Relaxed structures from a DFT study of the reaction MoO2Br2* → MoO2Br* + Br* on Mo(110) precovered with 10.7 O per nm²

They can include metastable forms and reference structures, such as a clean host or a free molecule. Learned potentials proposed many of the starting structures, and made any amorphous part.

A slab (Mo64O12), relaxed in rev-vdW-DF2 with the first 32 atoms held:
76
Lattice="10.9074 0 0 -3.6358 10.2836 0 0 0 25" pbc="T T F"
Mo 0 0 6
Mo 2.727 0 6
Mo 5.454 0 6
Mo 8.181 0 6
Mo -0.909 2.571 6
Mo 1.818 2.571 6
Mo 4.545 2.571 6
Mo 7.272 2.571 6
Mo -1.818 5.142 6
Mo 0.909 5.142 6
Mo 3.636 5.142 6
Mo 6.363 5.142 6
Mo -2.727 7.713 6
Mo 0 7.713 6
Mo 2.727 7.713 6
Mo 5.454 7.713 6
Mo 0.909 1.285 8.226
Mo 3.636 1.285 8.226
Mo 6.363 1.285 8.226
Mo 9.089 1.285 8.226
Mo 0 3.856 8.226
Mo 2.727 3.856 8.226
Mo 5.454 3.856 8.226
Mo 8.181 3.856 8.226
Mo -0.909 6.427 8.226
Mo 1.818 6.427 8.226
Mo 4.545 6.427 8.226
Mo 7.272 6.427 8.226
Mo -1.818 8.998 8.226
Mo 0.909 8.998 8.226
Mo 3.636 8.998 8.226
Mo 6.363 8.998 8.226
Mo 4.581 2.551 10.442
Mo 3.662 5.132 10.448
Mo 2.754 7.701 10.415
Mo -0.897 2.565 10.484
Mo 1.842 2.573 10.476
Mo 7.287 2.559 10.479
Mo -1.802 5.13 10.487
Mo 0.943 5.132 10.481
Mo 6.388 5.109 10.476
Mo -2.701 7.687 10.48
Mo 0.038 7.691 10.475
Mo 5.479 7.691 10.457
Mo -3.621 10.276 10.479
Mo -0.872 10.261 10.501
Mo 1.852 10.257 10.466
Mo 4.55 10.271 10.474
Mo 4.551 6.445 12.585
Mo 3.765 8.974 12.648
Mo 0.992 1.194 12.729
Mo 3.716 1.186 12.654
Mo 9.168 1.274 12.729
Mo 2.805 3.655 12.656
Mo 0.065 3.755 12.74
Mo 8.258 3.843 12.735
Mo 5.451 3.872 12.68
Mo -0.83 6.324 12.732
Mo 1.929 6.334 12.655
Mo 1.096 8.825 12.707
Mo -1.706 8.894 12.727
Mo 6.489 9.015 12.662
Mo 6.395 1.306 12.753
Mo 7.3 6.455 12.756
O 5.033 0.23 13.837
O 5.793 5.544 13.841
O 7.751 0.246 13.861
O 2.354 0.276 13.868
O 10.473 0.311 13.906
O 1.46 2.838 13.9
O 9.557 2.901 13.935
O 6.749 2.954 13.886
O 0.623 5.412 13.859
O 8.635 5.496 13.916
O -0.341 7.973 13.877
O 7.724 8.085 13.915
